Relaxed structures from a DFT study of these cases:
- tetrakis(dimethylamido)hafnium adsorbed on a full inhibitor layer of iodoethane (bound by EtI → C2H5* + I*; 1.7 per nm²) on amorphous HfO2 with 6.7 OH per nm²
- the reaction O-H* + Hf(NMe2)4 → O-Hf(NMe2)3* + HNMe2 (Hf(NMe2)4 = tetrakis(dimethylamido)hafnium) at a full inhibitor layer of iodoethane (bound by EtI → C2H5* + I*; 1.7 per nm²) on amorphous HfO2 with 6.7 OH per nm²
- the reaction Hf(NMe2)4 → HfC8H24N4(H)* (in which the surface's O-H bond parts, with what it took from the surface in brackets; Hf(NMe2)4 = tetrakis(dimethylamido)hafnium) at a full inhibitor layer of iodoethane (bound by EtI → C2H5* + I*; 1.7 per nm²) on amorphous HfO2 with 6.7 OH per nm²
- the reaction [I]* + Hf(NMe2)4 → NMe2* + [I]Hf(NMe2)3 (Hf(NMe2)4 = tetrakis(dimethylamido)hafnium) at a full inhibitor layer of iodoethane (bound by EtI → C2H5* + I*; 1.7 per nm²) on amorphous HfO2 with 6.7 OH per nm²
- tetrakis(dimethylamido)hafnium adsorbed on a full inhibitor layer of iodoethane (bound by EtI → C2H5* + I*; 1.7 per nm²), less one molecule per cell, on amorphous HfO2 with 6.7 OH per nm²
- the reaction O-H* + Hf(NMe2)4 → O-Hf(NMe2)3* + HNMe2 (Hf(NMe2)4 = tetrakis(dimethylamido)hafnium) at a full inhibitor layer of iodoethane (bound by EtI → C2H5* + I*; 1.7 per nm²), less one molecule per cell, on amorphous HfO2 with 6.7 OH per nm²
- the reaction [I]* + Hf(NMe2)4 → NMe2* + [I]Hf(NMe2)3 (Hf(NMe2)4 = tetrakis(dimethylamido)hafnium) at a full inhibitor layer of iodoethane (bound by EtI → C2H5* + I*; 1.7 per nm²), less one molecule per cell, on amorphous HfO2 with 6.7 OH per nm²
- the reaction Hf(NMe2)4 → HfC8H24N4(H)* (in which the surface's O-H bond parts, with what it took from the surface in brackets; Hf(NMe2)4 = tetrakis(dimethylamido)hafnium) at a full inhibitor layer of iodoethane (bound by EtI → C2H5* + I*; 1.7 per nm²), less one molecule per cell, on amorphous HfO2 with 6.7 OH per nm²

They can include metastable forms and reference structures, such as a clean host or a free molecule. Learned potentials proposed many of the starting structures, and made any amorphous part.

A slab (C12H48Hf29I2N4O63), relaxed in r2SCAN+rVV10 with the first 49 atoms held:
158
Lattice="11.0452 0 0 -0.3012 10.8186 0 0 0 32.5" pbc="T T F"
H 3.936 6.808 6
O 4.147 7.473 6.655
H 0.503 1.544 7.021
H 2.618 3.776 7.005
O 1.034 0.885 7.479
O 1.971 3.436 7.627
H 6.892 8.544 7.691
O 1.544 9.102 7.869
O 9.528 8.735 8.066
Hf 3.057 7.979 8.209
H 4.377 10.627 8.22
O 2.018 6.307 8.3
O 4.565 9.685 8.312
O 6.901 8.257 8.61
Hf -0.088 9.996 8.559
O 10.165 4.413 8.75
Hf 2.333 1.742 8.914
O 4.261 1.958 8.916
Hf 1.026 4.792 8.981
H 6.879 6.044 8.958
O 9.872 0.572 9.287
O 6.962 5.309 9.578
O 7.571 2.533 9.751
Hf 8.725 8.243 9.782
O 1.72 0.124 9.932
Hf 5.617 9.168 10.042
O 1.548 3.061 10.13
Hf 8.717 4.309 10.109
O 3.958 7.954 10.117
Hf 5.618 2.347 10.356
O 9.403 6.454 10.389
O 10.53 9.066 10.431
O 5.564 0.263 10.567
Hf 8.797 1.012 10.78
O 7.66 9.826 10.836
O 0.983 5.385 10.872
O 5.046 4.194 10.951
O 6.887 7.56 10.973
O 9.74 2.813 11.216
Hf 6.206 5.764 11.69
O 1.466 8.172 11.661
Hf 0.733 10.249 11.7
Hf -0.152 6.857 11.828
Hf 0.517 3.438 11.92
O 7.726 4.499 11.956
O 4.279 2.079 12.061
O 6.846 1.814 12.203
Hf 3.387 7.977 12.179
O 5.192 9.052 12.168
O 10.022 0.185 12.216
O 1.03 1.51 12.368
O 4.165 6.147 12.374
O 2.766 10.192 12.54
Hf 5.282 0.35 12.642
O 10.302 5.054 12.61
Hf 4.028 3.927 12.796
O 9.358 8.097 12.767
Hf 7.338 8.698 12.777
O 2.069 4.147 13.233
O 6.739 6.863 13.462
Hf 7.431 3.188 13.598
O 5.767 4.385 13.606
O 6.74 10.464 13.564
O 0.428 9.867 13.743
Hf 10.759 1.073 13.981
O 0.367 6.908 13.987
O 8.831 1.778 14.148
O -0.025 3.152 14.197
O 2.863 8.123 14.247
O 4.431 0.159 14.458
O 3.834 2.843 14.646
Hf 10.28 5.146 14.603
Hf 2.282 10.162 14.609
Hf 10.024 8.566 14.686
O 8.283 4.738 14.771
O 6.441 1.924 14.93
O 7.871 8.641 14.9
O 1.554 1.217 15.076
Hf 1.908 3.332 15.147
H 5.633 4.981 15.18
Hf 7.866 0.346 15.259
Hf 7.454 6.589 15.327
O 9.533 10.497 15.269
Hf 2.002 6.793 15.529
O 9.456 6.802 15.656
O 0.798 5.005 15.82
O 3.239 5.223 15.775
Hf 4.699 1.526 15.941
O 5.856 5.442 16.042
O 0.729 8.61 16.049
O 6.241 0.042 16.6
O 3.071 10.687 16.617
H 5.617 10 16.884
O 3.065 2.803 17.037
O 3.053 7.73 16.996
H 6.544 3.028 17.14
H 3.059 8.695 17.072
H 0.359 0.063 17.22
H 2.651 0.118 17.205
O 5.568 2.994 17.174
O 6.939 7.4 17.298
Hf 4.39 4.695 17.399
H 10.246 8.375 17.397
C 0.234 8.73 17.413
I 8.987 2.125 17.506
H 8.307 8.887 17.599
H 2.561 2.603 17.837
H 6.099 7.038 17.768
H 4.107 7.144 17.878
H 0.787 8.028 18.046
C 0.279 10.133 17.981
C 7.73 8.192 18.215
O 4.789 6.528 18.337
H 9.225 6.655 18.461
H 1.231 10.344 18.475
H 6.783 4.918 18.831
H 7.043 8.788 18.821
H 10.56 10.24 18.754
I 1.721 5.19 18.946
H 3.14 9.648 18.986
C 8.606 7.313 19.076
H 4.777 8.99 19.082
H 6.736 3.203 19.25
C 6.371 4.19 19.543
H 4.809 2.112 19.611
N 4.894 4.231 19.565
H 7.99 6.707 19.744
H 9.267 7.928 19.691
C 3.898 9.255 19.68
H 3.331 2.945 20.159
C 4.422 2.982 20.164
H 4.189 10.098 20.33
N 3.411 8.132 20.434
H 1.399 8.791 20.419
H 6.814 4.428 20.512
Hf 4.221 6.232 20.569
H 6.069 8.792 20.983
C 2.192 8.5 21.128
H 4.749 2.879 21.207
N 5.975 6.755 21.509
H 2.063 3.887 21.586
H 7.581 8.13 21.628
H 1.813 7.663 21.715
C 6.484 8.094 21.71
H 2.348 9.356 21.804
N 3.248 5.505 22.224
H 7.661 5.685 22.243
C 2.282 4.462 22.483
H 6.094 4.877 22.464
C 6.594 5.85 22.459
H 6.232 8.477 22.713
H 1.329 4.878 22.847
H 2.644 3.768 23.258
H 4.161 7.087 23.296
C 3.481 6.248 23.457
H 6.531 6.25 23.482
H 2.538 6.657 23.851
H 3.907 5.606 24.242

A slab (C12H48Hf29I2N4O63), relaxed in r2SCAN+rVV10 with the first 49 atoms held:
158
Lattice="11.0452 0 0 -0.3012 10.8186 0 0 0 32.5" pbc="T T F"
H 3.936 6.808 6
O 4.147 7.473 6.655
H 0.503 1.544 7.021
H 2.618 3.776 7.005
O 1.034 0.885 7.479
O 1.971 3.436 7.627
H 6.892 8.544 7.691
O 1.544 9.102 7.869
O 9.528 8.735 8.066
Hf 3.057 7.979 8.209
H 4.377 10.627 8.22
O 2.018 6.307 8.3
O 4.565 9.685 8.312
O 6.901 8.257 8.61
Hf -0.088 9.996 8.559
O 10.165 4.413 8.75
Hf 2.333 1.742 8.914
O 4.261 1.958 8.916
Hf 1.026 4.792 8.981
H 6.879 6.044 8.958
O 9.872 0.572 9.287
O 6.962 5.309 9.578
O 7.571 2.533 9.751
Hf 8.725 8.243 9.782
O 1.72 0.124 9.932
Hf 5.617 9.168 10.042
O 1.548 3.061 10.13
Hf 8.717 4.309 10.109
O 3.958 7.954 10.117
Hf 5.618 2.347 10.356
O 9.403 6.454 10.389
O 10.53 9.066 10.431
O 5.564 0.263 10.567
Hf 8.797 1.012 10.78
O 7.66 9.826 10.836
O 0.983 5.385 10.872
O 5.046 4.194 10.951
O 6.887 7.56 10.973
O 9.74 2.813 11.216
Hf 6.206 5.764 11.69
O 1.466 8.172 11.661
Hf 0.733 10.249 11.7
Hf -0.152 6.857 11.828
Hf 0.517 3.438 11.92
O 7.726 4.499 11.956
O 4.279 2.079 12.061
O 6.846 1.814 12.203
Hf 3.387 7.977 12.179
O 5.192 9.052 12.168
O 10.018 0.161 12.219
O 1.022 1.497 12.362
O 4.159 6.145 12.361
O 10.303 5.06 12.63
O 2.781 10.186 12.564
Hf 5.235 0.336 12.651
Hf 4.03 3.934 12.807
O 9.386 8.094 12.785
Hf 7.338 8.711 12.774
O 2.053 4.098 13.163
O 6.753 6.882 13.452
Hf 7.439 3.185 13.594
O 5.78 4.39 13.594
O 6.712 10.468 13.582
O 0.454 9.847 13.757
Hf 10.752 1.053 13.97
O 0.41 6.882 13.973
O 8.832 1.769 14.146
O -0.046 3.137 14.182
O 2.954 8.123 14.281
O 4.436 0.172 14.498
O 3.835 2.759 14.617
Hf 10.275 5.117 14.62
Hf 10.053 8.58 14.686
Hf 2.304 10.157 14.686
O 8.294 4.742 14.79
O 7.912 8.66 14.878
O 6.464 1.967 14.986
H 5.618 5.117 14.977
O 1.538 1.194 15.062
Hf 1.894 3.271 15.07
Hf 7.868 0.347 15.264
O 3.288 5.158 15.277
Hf 7.495 6.633 15.337
O 9.544 10.498 15.272
Hf 1.996 6.696 15.357
O 9.528 6.82 15.649
O 0.831 4.963 15.832
O 5.775 5.571 15.871
Hf 4.742 1.57 15.98
O 0.936 8.595 16.048
O 6.26 0.047 16.599
O 3.12 10.759 16.653
H 5.593 10.013 16.856
O 2.936 3.043 16.959
Hf 4.225 4.896 17.089
O 2.938 6.673 17.213
H 0.828 0.122 17.31
O 5.417 3.155 17.266
O 7.106 7.367 17.253
H 6.387 3.208 17.362
H 8.473 8.886 17.401
C 0.819 8.804 17.483
H 2.683 10.742 17.516
I 8.883 2.135 17.557
H 10.094 10.068 17.621
H 2.528 2.894 17.826
C 0.111 10.085 17.847
H 6.286 6.696 17.918
H 0.303 7.934 17.906
H 1.831 8.829 17.895
H 2.781 7.07 18.073
C 7.846 8.275 18.059
O 5.497 6.006 18.36
H 4.234 8.97 18.394
H 9.374 6.848 18.583
H 7.148 8.962 18.554
H 4.839 0.694 18.654
H 0.23 10.264 18.92
C 8.694 7.544 19.079
H 5.346 6.045 19.308
H 0.337 1.729 19.523
C 4.057 9 19.484
C 4.575 0.544 19.714
H 9.276 8.26 19.662
H 8.07 6.973 19.77
H 3.462 8.121 19.756
I 3.066 4.567 19.864
N 3.4 10.219 19.909
H 5.045 8.872 19.964
H 4.117 1.469 20.07
H 5.539 0.426 20.236
H 9.415 10.805 20.321
H 1.842 1.904 20.448
H 0.524 8.392 20.366
C 0.775 1.661 20.531
H 1.279 6.819 20.675
N 0.593 0.353 21.131
H 0.325 2.461 21.137
C 0.825 7.693 21.162
C 10.247 0 21.286
Hf 2.053 10.246 21.52
H -0.101 7.361 21.653
H 9.849 9.834 21.751
H 9.721 0.725 21.923
N 1.735 8.343 22.09
H 4.568 9.921 22.726
H 2.685 6.588 22.775
N 3.292 0.479 22.962
H 5.393 0.759 23.059
C 2.159 7.472 23.161
C 4.623 0.01 23.295
H 1.944 2.028 23.355
H 3.648 2.516 23.397
C 2.946 1.705 23.643
H 1.304 7.112 23.75
H 2.831 8.005 23.836
H 4.414 10.578 24.361
H 2.96 1.578 24.735

A slab (C12H48Hf29I2N4O63), relaxed in r2SCAN+rVV10 with the first 49 atoms held:
158
Lattice="11.0452 0 0 -0.3012 10.8186 0 0 0 32.5" pbc="T T F"
H 3.936 6.808 6
O 4.147 7.473 6.655
H 0.503 1.544 7.021
H 2.618 3.776 7.005
O 1.034 0.885 7.479
O 1.971 3.436 7.627
H 6.892 8.544 7.691
O 1.544 9.102 7.869
O 9.528 8.735 8.066
Hf 3.057 7.979 8.209
H 4.377 10.627 8.22
O 2.018 6.307 8.3
O 4.565 9.685 8.312
O 6.901 8.257 8.61
Hf -0.088 9.996 8.559
O 10.165 4.413 8.75
Hf 2.333 1.742 8.914
O 4.261 1.958 8.916
Hf 1.026 4.792 8.981
H 6.879 6.044 8.958
O 9.872 0.572 9.287
O 6.962 5.309 9.578
O 7.571 2.533 9.751
Hf 8.725 8.243 9.782
O 1.72 0.124 9.932
Hf 5.617 9.168 10.042
O 1.548 3.061 10.13
Hf 8.717 4.309 10.109
O 3.958 7.954 10.117
Hf 5.618 2.347 10.356
O 9.403 6.454 10.389
O 10.53 9.066 10.431
O 5.564 0.263 10.567
Hf 8.797 1.012 10.78
O 7.66 9.826 10.836
O 0.983 5.385 10.872
O 5.046 4.194 10.951
O 6.887 7.56 10.973
O 9.74 2.813 11.216
Hf 6.206 5.764 11.69
O 1.466 8.172 11.661
Hf 0.733 10.249 11.7
Hf -0.152 6.857 11.828
Hf 0.517 3.438 11.92
O 7.726 4.499 11.956
O 4.279 2.079 12.061
O 6.846 1.814 12.203
Hf 3.387 7.977 12.179
O 5.192 9.052 12.168
O 10.024 0.183 12.216
O 1.03 1.508 12.368
O 4.166 6.146 12.369
O 2.766 10.199 12.543
Hf 5.275 0.348 12.643
O 10.307 5.056 12.614
Hf 4.03 3.927 12.795
O 9.36 8.092 12.774
Hf 7.342 8.696 12.777
O 2.071 4.143 13.225
O 6.741 6.862 13.457
Hf 7.431 3.191 13.592
O 5.766 4.386 13.61
O 6.739 10.462 13.566
O 0.427 9.859 13.75
Hf 10.761 1.072 13.981
O 0.37 6.911 13.997
O 8.832 1.782 14.14
O -0.022 3.149 14.193
O 2.85 8.12 14.23
O 4.433 0.15 14.468
O 3.835 2.829 14.639
Hf 10.286 5.149 14.608
Hf 2.279 10.16 14.612
Hf 10.026 8.561 14.698
O 8.285 4.744 14.764
O 6.435 1.923 14.921
O 7.875 8.632 14.9
O 1.559 1.208 15.075
Hf 1.911 3.328 15.14
Hf 7.863 0.355 15.249
H 5.627 5.005 15.165
Hf 7.463 6.583 15.323
O 9.522 10.498 15.26
Hf 2.017 6.789 15.53
O 3.242 5.195 15.74
O 9.466 6.803 15.672
O 0.808 4.997 15.809
Hf 4.701 1.528 15.94
O 5.848 5.465 16.03
O 0.743 8.588 16.091
O 6.261 0.06 16.615
O 3.097 10.655 16.625
O 3.223 7.732 16.888
H 3.285 8.698 16.916
H 5.645 10.021 16.916
O 3.059 2.808 17.035
H 6.543 3.053 17.123
O 5.566 3.019 17.153
H 2.738 0.004 17.306
O 7.027 7.357 17.327
H 0.851 0.127 17.409
Hf 4.383 4.709 17.378
I 8.973 2.213 17.481
C 0.517 8.768 17.522
H 8.579 8.645 17.59
H 10.006 10.301 17.622
H 2.561 2.587 17.832
H 6.2 7.012 17.813
H -0.183 7.988 17.839
H 4.202 7.142 17.854
C -0.001 10.137 17.899
H 1.46 8.554 18.028
C 7.915 8.06 18.228
O 4.836 6.508 18.356
H 9.236 6.379 18.493
I 1.684 5.345 18.845
H 7.314 8.759 18.817
H 6.74 4.8 18.977
H 4.78 8.977 19.011
H 3.165 9.707 19.009
H 0.081 10.265 18.982
C 8.676 7.093 19.102
H 6.572 3.07 19.291
H 4.553 2.077 19.554
C 6.244 4.06 19.618
N 4.773 4.187 19.552
H 9.386 7.635 19.731
C 3.945 9.272 19.656
H 7.991 6.551 19.758
H 3.112 2.994 20.071
C 4.203 2.962 20.11
H 4.304 10.094 20.3
N 3.444 8.162 20.42
Hf 4.193 6.231 20.546
H 1.477 8.941 20.495
H 6.63 4.214 20.629
H 6.119 8.701 20.918
H 4.49 2.818 21.16
C 2.274 8.579 21.169
H 1.871 4.02 21.471
N 5.95 6.688 21.512
H 7.607 8.006 21.584
H 1.866 7.75 21.746
C 6.509 8.014 21.668
H 2.505 9.406 21.861
N 3.168 5.521 22.178
H 7.596 5.572 22.265
C 2.131 4.537 22.393
H 5.999 4.839 22.525
C 6.539 5.789 22.485
H 6.272 8.439 22.658
H 1.21 5.004 22.777
H 2.44 3.784 23.136
H 4.168 7.004 23.31
C 3.432 6.207 23.437
H 6.503 6.223 23.496
H 2.513 6.663 23.835
H 3.807 5.514 24.206

A slab (C4H24Hf28I2O63), relaxed in r2SCAN+rVV10 with the first 49 atoms held:
121
Lattice="11.0452 0 0 -0.3012 10.8186 0 0 0 27.5" pbc="T T F"
H 3.936 6.808 6
O 4.147 7.473 6.655
H 0.503 1.544 7.021
H 2.618 3.776 7.005
O 1.034 0.885 7.479
O 1.971 3.436 7.627
H 6.892 8.544 7.691
O 1.544 9.102 7.869
O 9.528 8.735 8.066
Hf 3.057 7.979 8.209
H 4.377 10.627 8.22
O 2.018 6.307 8.3
O 4.565 9.685 8.312
O 6.901 8.257 8.61
Hf -0.088 9.996 8.559
O 10.165 4.413 8.75
Hf 2.333 1.742 8.914
O 4.261 1.958 8.916
Hf 1.026 4.792 8.981
H 6.879 6.044 8.958
O 9.872 0.572 9.287
O 6.962 5.309 9.578
O 7.571 2.533 9.751
Hf 8.725 8.243 9.782
O 1.72 0.124 9.932
Hf 5.617 9.168 10.042
O 1.548 3.061 10.13
Hf 8.717 4.309 10.109
O 3.958 7.954 10.117
Hf 5.618 2.347 10.356
O 9.403 6.454 10.389
O 10.53 9.066 10.431
O 5.564 0.263 10.567
Hf 8.797 1.012 10.78
O 7.66 9.826 10.836
O 0.983 5.385 10.872
O 5.046 4.194 10.951
O 6.887 7.56 10.973
O 9.74 2.813 11.215
Hf 6.206 5.764 11.69
O 1.466 8.172 11.661
Hf 0.733 10.249 11.7
Hf -0.152 6.857 11.828
Hf 0.517 3.438 11.92
O 7.726 4.499 11.956
O 4.279 2.079 12.061
O 6.846 1.814 12.203
Hf 3.387 7.977 12.179
O 5.192 9.052 12.168
O 10.021 0.159 12.219
O 1.024 1.495 12.364
O 4.155 6.149 12.366
Hf 5.266 0.343 12.644
O 10.293 5.053 12.62
O 2.783 10.199 12.557
Hf 4.028 3.933 12.802
O 9.381 8.098 12.781
Hf 7.34 8.709 12.781
O 2.052 4.101 13.16
O 6.747 6.882 13.46
Hf 7.446 3.188 13.601
O 5.779 4.384 13.59
O 6.728 10.47 13.586
O 0.462 9.846 13.76
Hf 10.752 1.046 13.974
O 0.401 6.87 13.954
O 8.832 1.754 14.146
O -0.051 3.134 14.175
O 2.921 8.149 14.298
O 4.467 0.178 14.484
O 3.833 2.772 14.616
Hf 10.258 5.111 14.611
Hf 2.329 10.198 14.646
Hf 10.053 8.571 14.686
O 8.279 4.73 14.799
O 7.906 8.663 14.892
O 6.483 1.977 14.999
H 5.607 5.097 14.998
O 1.537 1.199 15.06
Hf 1.882 3.282 15.066
Hf 7.884 0.34 15.286
O 3.263 5.172 15.287
O 9.563 10.488 15.29
Hf 7.473 6.638 15.358
Hf 1.969 6.714 15.367
O 9.504 6.802 15.626
O 0.812 4.969 15.83
O 5.758 5.549 15.89
Hf 4.757 1.594 15.968
O 0.824 8.504 16.081
O 3.402 0.012 16.631
O 6.244 0.059 16.604
H 5.583 10.027 16.871
O 2.914 3.042 16.95
Hf 4.178 4.895 17.094
O 2.95 6.737 17.211
H 2.708 0.23 17.26
O 5.387 3.152 17.295
O 7.05 7.365 17.258
H 10.219 8.581 17.326
H 6.351 3.228 17.409
C 0.265 8.544 17.416
H 8.29 8.989 17.516
I 8.961 2.045 17.569
H 0.456 10.661 17.737
H 2.501 2.948 17.826
H 0.485 7.596 17.921
H 6.221 6.627 17.955
H 2.71 7.032 18.094
C 7.688 8.298 18.12
C 0.712 9.723 18.241
O 5.488 5.937 18.4
H 1.78 9.675 18.459
H 6.922 8.911 18.61
H 9.274 6.943 18.672
C 8.537 7.587 19.154
H 0.178 9.717 19.193
H 5.299 6.04 19.336
I 2.856 4.605 19.783
H 7.918 6.958 19.797
H 9.054 8.31 19.788

A slab (C12H48Hf29I2N4O63), relaxed in r2SCAN+rVV10 with the first 49 atoms held:
158
Lattice="11.0452 0 0 -0.3012 10.8186 0 0 0 32.5" pbc="T T F"
H 3.936 6.808 6
O 4.147 7.473 6.655
H 0.503 1.544 7.021
H 2.618 3.776 7.005
O 1.034 0.885 7.479
O 1.971 3.436 7.627
H 6.892 8.544 7.691
O 1.544 9.102 7.869
O 9.528 8.735 8.066
Hf 3.057 7.979 8.209
H 4.377 10.627 8.22
O 2.018 6.307 8.3
O 4.565 9.685 8.312
O 6.901 8.257 8.61
Hf -0.088 9.996 8.559
O 10.165 4.413 8.75
Hf 2.333 1.742 8.914
O 4.261 1.958 8.916
Hf 1.026 4.792 8.981
H 6.879 6.044 8.958
O 9.872 0.572 9.287
O 6.962 5.309 9.578
O 7.571 2.533 9.751
Hf 8.725 8.243 9.782
O 1.72 0.124 9.932
Hf 5.617 9.168 10.042
O 1.548 3.061 10.13
Hf 8.717 4.309 10.109
O 3.958 7.954 10.117
Hf 5.618 2.347 10.356
O 9.403 6.454 10.389
O 10.53 9.066 10.431
O 5.564 0.263 10.567
Hf 8.797 1.012 10.78
O 7.66 9.826 10.836
O 0.983 5.385 10.872
O 5.046 4.194 10.951
O 6.887 7.56 10.973
O 9.74 2.813 11.216
Hf 6.206 5.764 11.69
O 1.466 8.172 11.661
Hf 0.733 10.249 11.7
Hf -0.152 6.857 11.828
Hf 0.517 3.438 11.92
O 7.726 4.499 11.956
O 4.279 2.079 12.061
O 6.846 1.814 12.203
Hf 3.387 7.977 12.179
O 5.192 9.052 12.168
O 10.015 0.169 12.217
O 1.023 1.496 12.365
O 4.163 6.153 12.361
O 10.293 5.058 12.61
O 2.785 10.19 12.565
Hf 5.235 0.337 12.656
Hf 4.024 3.942 12.796
O 9.376 8.101 12.795
Hf 7.331 8.694 12.791
O 2.046 4.114 13.155
O 6.781 6.851 13.441
Hf 7.424 3.195 13.583
O 5.773 4.402 13.589
O 6.712 10.452 13.61
O 0.446 9.855 13.752
Hf 10.74 1.054 13.968
O 0.429 6.868 13.961
O 8.82 1.787 14.168
O -0.046 3.139 14.169
O 2.946 8.136 14.304
O 4.439 0.186 14.508
O 3.82 2.767 14.571
Hf 10.306 5.121 14.596
Hf 10.05 8.581 14.691
Hf 2.303 10.166 14.673
O 8.316 4.732 14.78
O 7.882 8.592 14.944
O 6.454 1.997 14.988
H 5.498 5.296 14.97
O 1.515 1.196 15.07
Hf 1.896 3.279 15.061
O 9.497 10.491 15.24
Hf 7.837 0.386 15.283
O 3.285 5.181 15.284
Hf 7.537 6.569 15.335
Hf 2.006 6.7 15.41
O 9.567 6.805 15.63
O 0.83 4.95 15.84
O 5.71 5.72 15.853
Hf 4.708 1.63 15.973
O 0.875 8.621 16.021
O 6.21 0.119 16.631
O 3.075 10.812 16.658
O 2.976 3.003 16.913
H 5.513 10.098 16.882
Hf 4.224 5.002 17.148
O 5.436 3.229 17.229
H 2.724 0.15 17.348
H 6.408 3.271 17.274
O 2.842 6.668 17.305
H 0.554 0.036 17.437
O 7.511 6.613 17.486
C 0.707 8.731 17.457
I 8.905 2.061 17.611
H 9.883 9.851 17.585
H 2.577 2.845 17.783
H 10.066 5.524 17.768
H 0.252 7.799 17.813
H 6.57 6.375 17.949
H 1.702 8.787 17.887
C -0.115 9.924 17.879
H 9.076 7.795 18.087
H 2.857 7.147 18.222
C 8.547 6.914 18.449
H 6.082 8.687 18.394
O 5.322 6.043 18.46
C 9.5 5.763 18.669
H 3.926 9.508 18.85
H 8.983 4.851 18.976
H -0.087 10.021 18.967
H 7.51 9.327 19.224
C 6.43 9.145 19.325
H 8.041 7.192 19.378
H 5.964 10.135 19.421
H 10.215 6.028 19.453
H 2.303 9.781 19.48
H 5.926 3.321 19.747
C 3.255 9.267 19.674
H 7.147 5.302 19.843
N 3.057 7.819 19.799
I 2.939 4.161 19.894
H 0.941 7.93 19.969
Hf 4.84 6.696 20.356
C 1.818 7.603 20.548
N 6.126 8.288 20.458
H 7.491 3.079 20.552
C 6.518 3.576 20.623
H 3.664 9.725 20.589
N 6.68 5.04 20.706
H 1.682 6.55 20.791
H 5.999 3.214 21.51
H 1.803 8.177 21.484
H 7.759 9.017 21.582
C 6.67 8.877 21.668
H 8.515 4.81 21.764
C 7.587 5.392 21.81
H 7.827 6.453 21.762
H 6.239 9.87 21.865
N 4.456 6.364 22.352
H 3.971 8.421 22.435
H 6.476 8.243 22.532
H 4.713 4.31 22.659
H 7.091 5.193 22.758
C 3.973 7.529 23.071
C 4.395 5.2 23.198
H 2.947 7.385 23.44
H 3.37 5.014 23.554
H 4.604 7.757 23.944
H 5.028 5.31 24.094

A slab (C10H41Hf29I2N3O63), relaxed in r2SCAN+rVV10 with the first 49 atoms held:
148
Lattice="11.0452 0 0 -0.3012 10.8186 0 0 0 32.5" pbc="T T F"
H 3.936 6.808 6
O 4.147 7.473 6.655
H 0.503 1.544 7.021
H 2.618 3.776 7.005
O 1.034 0.885 7.479
O 1.971 3.436 7.627
H 6.892 8.544 7.691
O 1.544 9.102 7.869
O 9.528 8.735 8.066
Hf 3.057 7.979 8.209
H 4.377 10.627 8.22
O 2.018 6.307 8.3
O 4.565 9.685 8.312
O 6.901 8.257 8.61
Hf -0.088 9.996 8.559
O 10.165 4.413 8.75
Hf 2.333 1.742 8.914
O 4.261 1.958 8.916
Hf 1.026 4.792 8.981
H 6.879 6.044 8.958
O 9.872 0.572 9.287
O 6.962 5.309 9.578
O 7.571 2.533 9.751
Hf 8.725 8.243 9.782
O 1.72 0.124 9.932
Hf 5.617 9.168 10.042
O 1.548 3.061 10.13
Hf 8.717 4.309 10.109
O 3.958 7.954 10.117
Hf 5.618 2.347 10.356
O 9.403 6.454 10.389
O 10.53 9.066 10.431
O 5.564 0.263 10.567
Hf 8.797 1.012 10.78
O 7.66 9.826 10.836
O 0.983 5.385 10.872
O 5.046 4.194 10.951
O 6.887 7.56 10.973
O 9.74 2.813 11.216
Hf 6.206 5.764 11.69
O 1.466 8.172 11.661
Hf 0.733 10.249 11.7
Hf -0.152 6.857 11.828
Hf 0.517 3.438 11.92
O 7.726 4.499 11.956
O 4.279 2.079 12.061
O 6.846 1.814 12.203
Hf 3.387 7.977 12.179
O 5.192 9.052 12.168
O 10.02 0.164 12.216
O 1.024 1.496 12.364
O 4.157 6.15 12.36
O 10.297 5.058 12.621
O 2.783 10.193 12.568
Hf 5.239 0.339 12.658
Hf 4.026 3.94 12.799
O 9.379 8.099 12.793
Hf 7.334 8.705 12.787
O 2.049 4.115 13.161
O 6.758 6.866 13.443
Hf 7.425 3.191 13.586
O 5.773 4.402 13.59
O 6.717 10.461 13.609
O 0.448 9.846 13.756
Hf 10.745 1.05 13.969
O 0.418 6.872 13.966
O 8.824 1.779 14.145
O -0.041 3.133 14.171
O 2.952 8.13 14.288
O 4.449 0.169 14.513
O 3.83 2.76 14.575
Hf 10.29 5.106 14.61
Hf 10.046 8.575 14.694
Hf 2.308 10.164 14.671
O 8.299 4.734 14.781
O 7.893 8.607 14.92
O 6.455 1.99 14.987
H 5.528 5.217 14.997
O 1.527 1.188 15.066
Hf 1.903 3.275 15.065
Hf 7.852 0.389 15.289
O 3.294 5.168 15.302
Hf 7.511 6.583 15.321
O 9.512 10.491 15.257
Hf 2.004 6.686 15.361
O 9.542 6.797 15.627
O 0.832 4.95 15.833
O 5.735 5.65 15.881
Hf 4.714 1.611 15.976
O 0.903 8.605 16.047
O 6.242 0.122 16.646
O 3.078 10.809 16.67
O 2.994 2.963 16.908
H 5.607 10.112 17
Hf 4.24 4.942 17.171
O 2.88 6.686 17.245
H 2.699 0.216 17.312
O 5.433 3.183 17.28
H 0.64 0.101 17.37
H 6.403 3.224 17.364
O 7.333 6.975 17.428
I 8.952 2.177 17.527
C 0.814 8.801 17.482
H 9.994 9.919 17.672
H 2.582 2.842 17.783
H 9.065 7.982 17.809
H 9.588 5.534 17.92
H 6.518 6.564 17.932
H 0.385 7.892 17.924
H 1.836 8.905 17.853
C 0.012 10.014 17.888
H 2.586 6.991 18.108
C 8.411 7.295 18.344
O 5.319 5.946 18.533
C 9.146 6.05 18.774
H 0.116 10.169 18.965
H 7.962 7.809 19.192
H 8.473 5.357 19.283
H 3.467 8.385 19.41
H 9.95 6.304 19.469
I 2.555 4.337 19.729
H 1.887 7.836 20.043
H 5.86 3.198 20.08
C 2.889 8.213 20.328
Hf 5.134 6.168 20.535
H 5.555 9.155 20.531
H 7.31 9.38 20.528
H 2.734 9.204 20.787
C 6.477 8.88 21.049
N 6.65 7.44 21.091
C 5.901 3.234 21.172
N 3.573 7.304 21.205
H 8.759 7.549 21.289
H 6.885 2.854 21.48
H 5.137 2.54 21.552
N 5.685 4.582 21.653
H 8.022 6.024 21.814
C 7.878 7.104 21.78
H 6.428 9.316 22.059
H 1.845 6.675 22.246
C 2.846 7.096 22.435
H 7.875 7.486 22.814
H 2.713 8.035 22.993
C 5.794 4.682 23.092
H 3.374 6.394 23.084
H 6.775 4.333 23.447
H 5.683 5.721 23.418
H 5.026 4.083 23.603
